Relaxed structures: amorphous B60C35N5 at 2.503 g/cm³

A learned potential made each cell by melting and quenching, and DFT then relaxed it at 0 K.

A cell of the glass, at a fixed density (B59C34N5), relaxed in r2SCAN+rVV10:
98
Lattice="9.0471 0 0 0 9.0471 0 0 0 9.0471" pbc="T T T"
B 0.916 3.078 0.035
B 7.314 4.955 0.038
N 6.446 2.243 0.117
N 6.425 8.309 0.223
B 5.157 8.998 0.186
B 8.937 1.994 0.868
C 4.406 3.393 0.934
N 0.798 8.186 0.903
B 1.506 0.444 1.006
C 1.781 3.909 1.193
B 5.044 6.191 1.289
C 3.603 6.98 1.256
C 7.758 4.54 1.424
B 5.813 2.724 1.46
B 0.047 3.642 1.592
B 6.107 8.12 1.611
B 3.063 3.149 1.685
B 5.128 4.48 1.705
C 4.961 0.142 1.857
B 1.094 7.098 1.918
B 3.613 8.434 1.948
B 7.783 5.944 2.172
B 2.332 0.618 2.423
C 2.565 6.83 2.439
B 6.591 4.043 2.539
C 6.462 6.834 2.518
B 4.934 1.48 2.631
B 0.051 2.286 2.607
B 0.964 4.727 2.696
C 0.137 6.134 2.728
B 3.157 2.066 2.957
B 5.507 5.538 2.953
B 6.458 2.346 3.235
B 8.613 0.157 3.369
C 7.882 1.618 3.464
B 1.532 1.741 3.534
B 2.962 5.706 3.452
B 2.482 8.207 3.462
C 1.18 0.109 3.566
C 1.93 4.628 3.907
C 6.678 7.508 3.924
B 2.847 3.376 3.982
C 7.992 8.046 3.988
C 4.399 5.69 4.055
B 0.023 6.951 4.092
B 6.571 3.883 4.332
B 4.154 1.721 4.36
B 0.108 2.289 4.376
B 4.399 7.118 4.749
C 3.189 8.129 4.917
B 1.02 0.914 4.993
B 8.178 0.882 4.982
C 5.882 7.43 5.028
C 3.837 3.281 5.184
B 9.003 3.672 5.217
N 7.717 4.29 5.222
B 4.915 4.604 5.188
B 5.375 2.792 5.257
B 1.37 5.221 5.295
C 3.759 0.525 5.358
C 0.658 6.655 5.504
C 1.88 7.63 5.997
B 2.448 1.277 6.132
B 2.602 3.074 6.305
C 1.186 3.944 6.297
B 6.54 6.785 6.295
B 7.276 1.207 6.42
B 7.321 5.047 6.417
C 5.715 5.227 6.515
B 8.384 6.717 6.516
B 1.4 0.027 6.593
B 4.747 0.627 6.591
C 5.818 1.887 6.551
B 2.733 6.665 6.894
B 2.31 4.948 7.017
B 3.013 0.62 7.643
B 0.374 3.887 7.648
B 5.375 6.518 7.575
C 8.078 1.139 7.713
C 3.998 7.221 7.689
C 0.411 0.529 7.847
B 2.528 2.146 7.828
C 8.238 4.828 7.788
C 3.113 3.638 7.853
C 4.231 8.791 7.926
B 5.591 2.494 7.987
B 5.401 4.786 7.972
N 8.389 7.225 8.063
B 0.182 6.016 8.194
C 1.727 5.958 8.341
C 4.512 3.593 8.425
B 6.837 7.218 8.383
B 0.147 8.308 8.679
C 1.254 1.419 8.835
B 2.068 4.468 8.838
C 7.719 1.728 8.939
B 3.05 6.775 8.883
C 5.99 5.832 9.011

A cell of the glass, at a fixed density (B59C35N5), relaxed in r2SCAN+rVV10:
99
Lattice="9.0794 0 0 0 9.0794 0 0 0 9.0794" pbc="T T T"
B 1.107 0.155 0.215
B 8.279 1.094 0.181
B 0.468 4.805 0.208
C 8.575 8.654 0.223
B 7.73 4.535 0.289
B 5.131 5.846 0.28
C 1.296 6.177 0.253
C 0.742 1.744 0.477
C 4.524 4.526 0.849
B 6.575 7.079 0.783
B 6.956 1.845 1.232
B 3.49 7.384 1.283
C 2.31 6.385 1.381
C 0.424 8.368 1.368
B 4.116 0.954 1.498
C 0.838 6.928 1.506
B 7.606 3.446 1.648
C 1.19 4.034 1.559
B 8.665 1.874 1.736
B 1.431 2.489 1.733
B 8.756 4.766 1.764
C 5.002 3.827 1.906
B 2.318 5.001 2.15
C 3.843 8.518 2.278
B 5.828 1.108 2.361
B 4.57 2.378 2.433
C 6.3 6.935 2.367
B 2.771 1.908 2.609
C 9.074 6.117 2.582
B 9.063 0.072 2.685
B 8.94 3.27 2.722
B 6.333 3.745 2.747
B 5.3 8.183 2.939
B 2.738 0.14 3.033
B 5.718 5.699 3.149
B 7.744 6.745 3.197
B 1.391 0.721 3.636
C 2.564 4.691 3.568
B 1.214 5.796 3.617
B 6.405 0.26 3.725
B 8.796 1.424 3.685
C 7.944 0.088 3.888
B 3.767 2.144 3.945
B 5.667 2.026 3.979
C 8.317 2.976 4.205
C 6.775 3.332 4.221
B 2.326 3.366 4.211
N 5.406 8.28 4.523
C 5.301 5.493 4.603
B 3.63 5.101 4.832
C 7.632 6.812 4.789
C 1.401 6.422 4.957
C 4.528 1.536 5.114
B 1.391 1.233 5.217
B 5.841 6.917 5.204
B 8.025 8.305 5.186
C 6.428 4.43 5.293
B 4.485 0.003 5.388
C 1.54 2.761 5.445
B 9.063 2.936 5.545
B 7.525 5.551 5.638
C 2.57 6.105 5.609
B 0.094 6.907 5.595
C 3.689 3.935 6.02
N 1.242 0.303 6.3
B 4.123 2.466 6.294
B 0.119 8.452 6.424
N 3.741 8.532 6.507
B 2.449 3.097 6.651
N 5.681 6.952 6.749
C 7.613 8.943 6.785
C 6.16 4.206 6.873
C 8.475 2.697 6.958
B 2.399 8.912 6.959
B 8.496 5.657 7.085
C 2.858 6.216 7.075
B 4.745 3.819 7.247
C 0.247 6.997 7.245
B 4.167 7.162 7.199
B 3.174 4.699 7.339
B 7.767 1.407 7.378
B 6.491 5.697 7.4
B 6.428 8.053 7.455
B 7.106 3.2 7.733
B 8.737 4.046 7.896
B 3.805 2.246 7.97
B 1.665 6.894 7.98
B 8.421 8.054 7.966
C 2.473 3.362 8.208
N 2.117 8.489 8.383
C 6.822 1.734 8.666
B 3.842 3.883 8.705
B 3.533 8.674 8.758
B 5.67 0.678 8.921
C 4.139 1.012 8.956
B 1.159 3.192 8.995
C 6.709 5.759 9.002
C 4.532 7.374 8.997
C 5.896 8.205 8.954

A cell of the glass, at a fixed density (B61C35N5), relaxed in r2SCAN+rVV10:
101
Lattice="9.1371 0 0 0 9.1371 0 0 0 9.1371" pbc="T T T"
B 7.815 0.634 0.086
C 0.564 2.458 0.135
B 5.264 2.836 0.063
C 0.81 5.369 0.309
C 1.753 1.37 0.45
B 5.626 4.599 0.523
C 2.295 4.865 0.475
C 4.223 1.745 0.736
B 7.569 4.581 0.763
B 5.518 8.161 0.751
B 8.309 2.225 0.861
B 6.586 3.231 1.133
B 6.984 7.252 1.187
B 6.894 9.07 1.312
B 1.703 0.214 1.543
B 5.082 0.569 1.515
B 2.843 1.957 1.537
C 8.89 5.149 1.503
C 4.691 5.19 1.718
B 3.089 5.207 1.758
B 5.276 6.674 1.929
B 4.311 8.217 2.041
C 2.786 8.33 2.013
B 8.536 6.589 2.242
B 8.505 2.348 2.523
C 6.403 0.669 2.601
C 6.068 3.198 2.643
B 1.987 7.181 2.55
B 9.076 3.998 2.695
C 0.677 0.035 2.762
C 0.51 7.629 2.84
B 6.781 6.829 2.888
C 2.376 2.154 2.983
B 4.981 4.171 2.964
N 2.471 5.82 3.006
B 5.027 0.181 3.24
B 7.394 3.547 3.219
B 2.211 0.369 3.278
B 6.85 1.944 3.348
C 9.112 1.128 3.438
B 0.898 2.585 3.462
B 5.19 7.489 3.509
B 6.606 8.494 3.54
B 3.583 2.578 3.815
C 7.8 6.065 3.891
C 0.2 6.79 4.039
C 8.065 4.589 4.095
B 1.358 5.658 4.248
N 4.39 1.193 4.259
C 4.09 3.998 4.269
B 0.578 4.199 4.293
B 3.419 5.506 4.303
B 8.095 0.684 4.485
B 3.118 0.407 4.725
C 4.464 6.728 4.695
C 7.571 8.422 4.838
C 6.957 1.67 5.041
C 8.244 7.092 5.015
B 5.367 1.691 5.288
B 0.731 2.861 5.341
B 3.16 7.332 5.333
C 8.5 4.027 5.473
C 2.294 6.082 5.493
B 4.67 3.795 5.698
B 6.749 0.133 5.79
B 7.99 2.563 6.022
C 3.131 8.79 6.082
B 4.824 6.218 6.189
C 4.694 2.387 6.447
C 1.855 2.624 6.405
B 8.389 6.509 6.477
N 4.977 4.877 6.62
C 8.466 4.981 6.639
B 0.588 1.747 6.718
B 4.452 8.513 6.832
B 1.951 5.528 6.864
B 3.201 2.145 7.05
B 1.935 8.562 7.115
C 5.905 9.035 7.066
C 0.629 0.275 7.168
C 7.236 2.905 7.404
B 2.008 3.909 7.416
B 5.727 2.664 7.531
N 4.543 7.151 7.466
B 7.462 4.409 7.646
B 0.608 4.911 7.652
C 8.43 7.225 7.926
B 3.24 6.603 8.016
B 8.631 8.763 7.975
B 4.642 4.488 8.074
N 2.065 7.42 8.059
B 5.854 7.588 8.245
C 3.149 5.03 8.307
B 6.396 0.205 8.436
B 0.771 6.596 8.363
B 0.462 1.066 8.576
B 3.116 1.604 8.73
C 7.157 6.772 8.72
B 6.954 2.187 8.808
C 6.873 5.303 8.755
B 1.228 3.803 8.915

A cell of the glass, at a fixed density (B59C35N5), relaxed in r2SCAN+rVV10:
99
Lattice="9.0794 0 0 0 9.0794 0 0 0 9.0794" pbc="T T T"
B 1.18 1.336 0.131
C 7.985 3.424 0.175
C 4.092 3.552 0.17
B 2.849 4.496 0.204
B 4.438 6.577 0.231
B 7.156 8.051 0.188
B 0.079 4.401 0.372
C 2.842 6.169 0.382
C 7.38 6.493 0.484
B 5.911 1.342 0.555
B 2.557 7.954 0.554
C 4.347 0.83 0.727
B 3.462 2.156 0.729
B 8.978 6.125 0.685
B 1.522 3.764 0.996
C 7.134 0.259 1.131
B 8.748 0.725 1.127
C 1.995 2.233 1.22
B 5.118 3.698 1.343
B 7.303 3.176 1.583
C 5.963 2.456 1.693
B 6.509 6.658 1.73
C 0.59 5.131 1.787
B 2.178 5.188 1.774
C 4.961 6.315 1.801
B 4.128 0.105 2.043
C 2.835 8.203 2.114
C 6.608 8.811 2.435
C 0.452 0.62 2.532
C 5.158 4.807 2.484
B 1.709 1.644 2.598
B 3.917 7.143 2.689
B 5.173 1.825 2.894
C 6.951 7.504 2.879
C 7.78 3.609 3.027
B 1.584 8.679 2.962
C 5.373 0.208 3.14
N 2.618 4.635 3.121
B 8.937 4.75 3.133
B 3.911 4.075 3.155
B 6.4 4.296 3.616
B 8.582 1.088 3.675
C 3.982 2.567 3.719
N 7.9 2.366 3.832
C 2.58 1.877 3.942
B 1.649 4.164 4.085
N 3.887 6.976 4.141
B 8.449 6.203 4.226
B 6.981 6.961 4.295
N 1.849 8.478 4.48
B 5.095 8.636 4.612
B 2.574 7.178 4.675
B 8.524 7.757 4.728
B 2.732 0.579 4.806
B 0.264 4.917 4.849
C 8.395 0.219 4.944
C 1.718 2.82 4.931
B 7.225 2.422 5.098
B 4.692 2.839 5.054
C 6.073 3.553 5.141
B 4.781 6.497 5.205
C 5.967 7.466 5.327
B 0.658 8.565 5.596
C 1.976 6.254 5.681
B 0.405 6.568 5.713
B 3.931 0.116 5.803
C 7.691 1.178 5.922
N 8.865 4.061 5.918
B 0.475 2.744 5.958
B 2.345 2.59 6.416
B 4.98 4.077 6.396
C 3.91 2.625 6.468
C 4.387 5.637 6.491
C 2.86 5.794 6.665
B 6.21 7.398 6.83
B 8.204 4.824 7
C 8.638 6.3 7.03
B 8.858 1.317 7.129
B 4.693 1.362 7.166
C 0.455 8.869 7.191
B 7.057 0.917 7.327
C 4.169 8.955 7.265
B 6.252 3.359 7.397
B 8.331 7.777 7.422
B 1.163 2.44 7.67
C 5.291 6.268 7.739
C 6.896 8.474 7.781
B 4.663 3.052 7.866
C 5.919 1.9 7.967
B 2.211 5.569 8.031
C 7.23 4.214 8.109
B 5.198 7.934 8.073
B 0.5 5.645 8.208
B 1.385 4.079 8.342
B 6.619 5.614 8.469
B 1.402 8.75 8.507
B 8.698 2.05 8.702
B 3.722 8.905 8.739
B 1.37 6.884 9.014

A cell of the glass, at a fixed density (B61C35N5), relaxed in r2SCAN+rVV10:
101
Lattice="9.1371 0 0 0 9.1371 0 0 0 9.1371" pbc="T T T"
C 8.322 4.077 0.007
B 1.11 1.092 0.138
B 2.963 3.55 0.069
C 0.353 6.474 0.234
B 0.559 4.87 0.283
C 5.499 4.519 0.447
N 6.938 1.902 0.626
N 1.94 4.499 0.577
B 7.037 4.81 0.749
C 4.363 5.581 0.889
B 4.22 1.409 1.015
C 2.381 8.051 1.071
B 5.191 8.113 1.1
C 3.565 2.753 1.302
B 2.919 5.231 1.474
C 1.069 1.786 1.587
B 4.962 3.583 1.6
B 8.816 6.414 1.644
C 7.461 5.707 1.914
B 4.88 6.678 1.936
B 3.678 8.076 1.941
C 4.66 0.233 1.952
B 6.502 2.031 2.042
B 2.298 2.513 2.241
B 6.571 6.97 2.174
C 1.533 8.219 2.31
C 7.171 8.355 2.499
B 6.215 0.464 2.597
B 1.376 0.632 2.7
B 9.117 2.14 2.653
C 5.939 3.303 2.837
C 0.41 7.186 2.826
B 7.27 4.42 3.046
B 8.605 8.481 2.985
C 2.742 5.653 3.056
C 8.651 3.562 3.187
B 3.785 6.941 3.236
B 1.256 5.856 3.544
B 2.461 7.892 3.498
B 4.849 0.223 3.63
C 9.107 0.764 3.646
B 5.432 6.653 3.625
C 2.15 3.178 3.793
B 2.685 1.555 3.865
B 0.773 4.062 3.86
B 3.215 4.379 3.882
B 6.429 8.561 4.01
B 4.946 2.906 4.05
C 4.187 1.511 4.28
B 5.702 5.227 4.382
C 4.857 7.91 4.364
B 1.439 0.523 4.481
B 0.533 7.042 4.686
C 4.5 4.235 4.764
C 7.246 5.041 4.797
B 8.224 1.105 4.931
B 8.368 3.816 4.911
C 1.823 8.124 4.902
B 1.822 2.246 5.103
B 0.897 5.27 5.196
C 7.346 8.956 5.307
B 8.404 5.761 5.571
B 4.399 1.056 5.762
C 8.164 2.466 5.79
B 8.592 8.036 5.778
B 4.6 7.787 5.917
B 3.7 4.648 6.141
B 6.342 5.379 6.213
B 2.73 7.955 6.204
N 1.556 2.566 6.427
B 6.694 2.776 6.361
B 6.509 0.402 6.532
C 5.614 1.731 6.474
C 1.948 5.186 6.496
C 3.79 9.063 6.622
C 5.585 6.687 6.735
B 4.123 6.141 6.826
B 0.204 2.177 6.883
B 2.308 3.768 6.881
C 6.406 4.118 7.129
N 8.358 5.718 7.094
C 0.099 8.132 7.209
B 2.505 6.515 7.374
B 4.597 2.121 7.623
B 1.651 8.119 7.585
C 3.714 3.449 7.756
B 7.743 4.597 7.787
B 5.916 7.79 7.8
B 8.419 0.101 7.899
B 8.911 6.739 7.921
C 6.885 9.053 7.981
B 5.203 4.122 8.127
B 3.882 9.089 8.234
C 9.073 1.52 8.304
B 3.952 6.509 8.687
N 4.735 1.212 8.783
C 4.728 7.867 8.805
B 6.255 0.944 8.916
C 2.158 8.989 8.946
B 8.106 2.516 9.11
B 1.792 7.122 9.103

A cell of the glass, at a fixed density (B59C35N5), relaxed in r2SCAN+rVV10:
99
Lattice="9.0794 0 0 0 9.0794 0 0 0 9.0794" pbc="T T T"
N 4.507 0.873 0.166
C 5.344 4.596 0.183
B 8.861 0.346 0.291
C 6.89 2.307 0.275
C 7.534 8.679 0.271
B 8.429 1.972 0.395
C 2.543 5.729 0.41
C 5.199 7.469 0.367
B 6.812 7.416 0.503
B 7.969 4.973 0.62
B 2.43 2.35 0.733
B 5.622 1.567 0.761
B 9.009 3.585 0.796
B 5.633 5.993 0.882
B 5.035 8.895 1.036
B 1.753 9.019 1.298
C 7.217 6.111 1.369
B 4.712 3.982 1.47
C 3.232 3.422 1.569
B 2.839 4.941 1.635
N 1.909 1.324 1.686
B 7.555 0.056 1.857
B 7.216 1.846 1.92
B 4.664 7.132 1.948
C 5.895 0.77 2.142
N 1.829 7.808 2.187
B 2.997 6.93 2.324
B 8.988 3.299 2.485
B 6.026 5.748 2.578
B 8.013 6.498 2.618
B 0.578 7.295 2.669
C 5.375 4.32 2.916
C 8.302 8.19 2.933
B 2.826 3.112 3.039
B 1.616 1.707 3.067
C 7.689 2.717 3.104
C 2.763 5.58 3.135
C 0.169 5.9 3.222
C 5.605 7.256 3.226
C 1.245 3.337 3.375
C 5.292 1.413 3.49
B 1.306 4.925 3.461
B 6.014 2.99 3.637
B 4.027 4.663 3.722
B 7.006 7.652 3.721
B 3.735 1.834 3.872
C 1.147 0.73 4.161
B 0.392 8.479 4.173
C 4.777 7.091 4.447
B 3.491 6.183 4.503
B 7.768 2.745 4.643
B 3.508 3.37 4.574
C 5.568 0.639 4.83
B 2.588 0.694 4.829
B 0.328 5.798 4.845
B 4.508 8.557 4.967
B 1.077 3.901 5.053
N 6.373 2.977 5.175
N 7.086 7.559 5.211
C 0.647 7.362 5.345
B 0.608 1.373 5.462
C 3.065 8.523 5.541
B 3.413 2.091 5.565
C 9.038 2.833 5.57
B 3.752 4.805 5.551
B 5.747 6.938 5.607
B 2.259 7.17 5.726
B 6.677 8.994 5.661
C 2.551 3.674 5.819
B 8.242 6.792 5.95
B 5.693 1.721 6.082
B 6.22 3.911 6.29
C 5.002 4.849 6.525
C 0.474 0.512 6.737
B 0.518 8.019 6.805
C 6.806 0.819 6.906
C 4.261 2.019 6.897
B 8.266 1.354 6.976
C 5.65 6.327 6.982
C 8.564 2.897 7.076
B 3.602 8.409 7.055
B 2.935 2.83 7.152
B 7.265 6.111 7.223
C 7.435 3.826 7.27
B 2.603 6.962 7.429
B 4.114 0.805 7.838
B 1.343 0.948 7.971
B 4.558 4.988 8.007
B 4.466 7.106 8.013
C 7.816 4.968 8.083
C 1.219 7.555 8.153
C 1.973 2.347 8.309
B 0.567 3.175 8.261
C 3.269 5.85 8.286
B 7.12 0.835 8.469
B 0.244 4.848 8.701
B 6.726 3.887 8.949
B 1.228 6.156 8.853
C 1.257 8.831 8.971
